Relaxed crystal structures

PbMg15Zn16S32 (I-4m2), relaxed in r2SCANh:
{"group": "I-4m2", "cell": {"a": 15.665, "c": 11.15}, "sites": [["Pb", "2a", 0, 0, 0], ["Mg", "2b", 0, 0, 0.5], ["Mg", "4f", 0, 0.5, 0.0012], ["Mg", "8g", 0.2469, 0.2469, 0], ["Mg", "8i", 0.2511, 0, 0.5004], ["Mg", "8i", 0.2539, 0, 0.9996], ["Zn", "8h", 0.125, 0.625, 0.25], ["Zn", "8h", 0.3755, 0.8755, 0.25], ["Zn", "16j", 0.1271, 0.1278, 0.7423], ["S", "8i", 0.1253, 0, 0.6295], ["S", "8i", 0.1413, 0, 0.1492], ["S", "8i", 0.3753, 0, 0.632], ["S", "8i", 0.3772, 0, 0.1312], ["S", "16j", 0.1239, 0.2489, 0.1334], ["S", "16j", 0.127, 0.2534, 0.6263]]}

Mg15Zn16SnS32 (I-4m2), relaxed in r2SCANh:
{"group": "I-4m2", "cell": {"a": 15.654, "c": 11.15}, "sites": [["Mg", "2a", 0, 0, 0], ["Mg", "4f", 0, 0.5, 0.001], ["Mg", "8g", 0.2528, 0.2528, 0], ["Mg", "8i", 0.2511, 0, 0.9998], ["Mg", "8i", 0.2532, 0, 0.5003], ["Zn", "8h", 0.125, 0.625, 0.25], ["Zn", "8h", 0.3755, 0.8755, 0.25], ["Zn", "16j", 0.1271, 0.1275, 0.7572], ["Sn", "2b", 0, 0, 0.5], ["S", "8i", 0.1254, 0, 0.8706], ["S", "8i", 0.1392, 0, 0.3523], ["S", "8i", 0.3753, 0, 0.8681], ["S", "8i", 0.3769, 0, 0.3688], ["S", "16j", 0.124, 0.249, 0.3668], ["S", "16j", 0.1269, 0.2531, 0.8732]]}

Mg16Zn16TeS31 (Imm2), relaxed in r2SCANh:
{"group": "Imm2", "cell": {"a": 15.653, "b": 15.671, "c": 11.128}, "sites": [["Mg", "4c", 0.1252, 0, 0], ["Mg", "4c", 0.1385, 0, 0.4841], ["Mg", "4c", 0.3753, 0, 0.9987], ["Mg", "4c", 0.377, 0, 0.5004], ["Mg", "8e", 0.1242, 0.2494, 0.4987], ["Mg", "8e", 0.1262, 0.2524, 0.0022], ["Zn", "4d", 0, 0.1252, 0.2471], ["Zn", "4d", 0, 0.1357, 0.7602], ["Zn", "4d", 0, 0.375, 0.2507], ["Zn", "4d", 0, 0.3773, 0.75], ["Zn", "8e", 0.2478, 0.3737, 0.7459], ["Zn", "8e", 0.2496, 0.1248, 0.7509], ["Te", "2a", 0, 0, 0.6278], ["S", "2a", 0, 0, 0.13], ["S", "2b", 0, 0.5, 0.1326], ["S", "2b", 0, 0.5, 0.6297], ["S", "4c", 0.2509, 0, 0.1299], ["S", "4c", 0.2532, 0, 0.6319], ["S", "4d", 0, 0.2512, 0.1305], ["S", "4d", 0, 0.254, 0.6313], ["S", "8e", 0.1249, 0.3748, 0.3688], ["S", "8e", 0.1249, 0.3758, 0.8686], ["S", "8e", 0.1268, 0.1274, 0.3623], ["S", "8e", 0.1268, 0.1273, 0.8737], ["S", "8e", 0.248, 0.2481, 0.6303]]}

Mg15HgZn16S32 (I-4m2), relaxed in r2SCANh:
{"group": "I-4m2", "cell": {"a": 15.607, "c": 11.115}, "sites": [["Mg", "2a", 0, 0, 0], ["Mg", "4f", 0, 0.5, 0], ["Mg", "8g", 0.2508, 0.2508, 0], ["Mg", "8i", 0.2504, 0, 0], ["Mg", "8i", 0.2505, 0, 0.4993], ["Hg", "2b", 0, 0, 0.5], ["Zn", "8h", 0.1248, 0.6248, 0.25], ["Zn", "8h", 0.3751, 0.8751, 0.25], ["Zn", "16j", 0.1255, 0.126, 0.7525], ["S", "8i", 0.1252, 0, 0.1304], ["S", "8i", 0.1298, 0, 0.6373], ["S", "8i", 0.3752, 0, 0.1313], ["S", "8i", 0.3752, 0, 0.631], ["S", "16j", 0.1248, 0.2497, 0.6318], ["S", "16j", 0.1255, 0.2509, 0.1298]]}

Mg15CdZn16S32 (I-4m2), relaxed in r2SCANh:
{"group": "I-4m2", "cell": {"a": 15.638, "c": 11.076}, "sites": [["Mg", "2a", 0, 0, 0], ["Mg", "4f", 0, 0.5, 0.0001], ["Mg", "8g", 0.2507, 0.2507, 0], ["Mg", "8i", 0.2503, 0, 0.9999], ["Mg", "8i", 0.2507, 0, 0.5004], ["Cd", "2b", 0, 0, 0.5], ["Zn", "8h", 0.125, 0.625, 0.25], ["Zn", "8h", 0.3751, 0.8751, 0.25], ["Zn", "16j", 0.1256, 0.1257, 0.248], ["S", "8i", 0.1251, 0, 0.8695], ["S", "8i", 0.129, 0, 0.3641], ["S", "8i", 0.3753, 0, 0.369], ["S", "8i", 0.3751, 0, 0.8688], ["S", "16j", 0.1248, 0.2498, 0.3684], ["S", "16j", 0.1254, 0.2508, 0.8701]]}

Mg16Zn16SeS31 (Imm2), relaxed in r2SCANh:
{"group": "Imm2", "cell": {"a": 15.648, "b": 15.656, "c": 11.069}, "sites": [["Mg", "4c", 0.1251, 0, 0], ["Mg", "4c", 0.1297, 0, 0.4943], ["Mg", "4c", 0.3751, 0, 0.9995], ["Mg", "4c", 0.3757, 0, 0.5001], ["Mg", "8e", 0.1247, 0.2498, 0.4995], ["Mg", "8e", 0.1255, 0.2509, 0.0009], ["Zn", "4d", 0, 0.1251, 0.2489], ["Zn", "4d", 0, 0.1295, 0.7541], ["Zn", "4d", 0, 0.375, 0.2502], ["Zn", "4d", 0, 0.3759, 0.75], ["Zn", "8e", 0.2492, 0.3746, 0.7485], ["Zn", "8e", 0.2498, 0.1249, 0.7503], ["Se", "2a", 0, 0, 0.6301], ["S", "2a", 0, 0, 0.1307], ["S", "2b", 0, 0.5, 0.1315], ["S", "2b", 0, 0.5, 0.6305], ["S", "4c", 0.2503, 0, 0.1306], ["S", "4c", 0.2511, 0, 0.6314], ["S", "4d", 0, 0.2504, 0.1308], ["S", "4d", 0, 0.2516, 0.631], ["S", "8e", 0.125, 0.375, 0.3689], ["S", "8e", 0.1249, 0.3753, 0.8688], ["S", "8e", 0.1256, 0.1259, 0.3665], ["S", "8e", 0.1257, 0.1259, 0.8708], ["S", "8e", 0.2493, 0.2493, 0.6308]]}

CaMg15Zn16S32 (I-4m2), relaxed in r2SCANh:
{"group": "I-4m2", "cell": {"a": 15.667, "c": 11.112}, "sites": [["Ca", "2a", 0, 0, 0], ["Mg", "2b", 0, 0, 0.5], ["Mg", "4f", 0, 0.5, 0.001], ["Mg", "8g", 0.2479, 0.2479, 0], ["Mg", "8i", 0.2507, 0, 0.5005], ["Mg", "8i", 0.2531, 0, 0.0001], ["Zn", "8h", 0.125, 0.625, 0.25], ["Zn", "8h", 0.3753, 0.8753, 0.25], ["Zn", "16j", 0.1261, 0.1272, 0.7448], ["S", "8i", 0.1251, 0, 0.6301], ["S", "8i", 0.1357, 0, 0.1423], ["S", "8i", 0.3752, 0, 0.6317], ["S", "8i", 0.3768, 0, 0.1313], ["S", "16j", 0.1242, 0.2492, 0.1326], ["S", "16j", 0.1263, 0.2523, 0.6276]]}
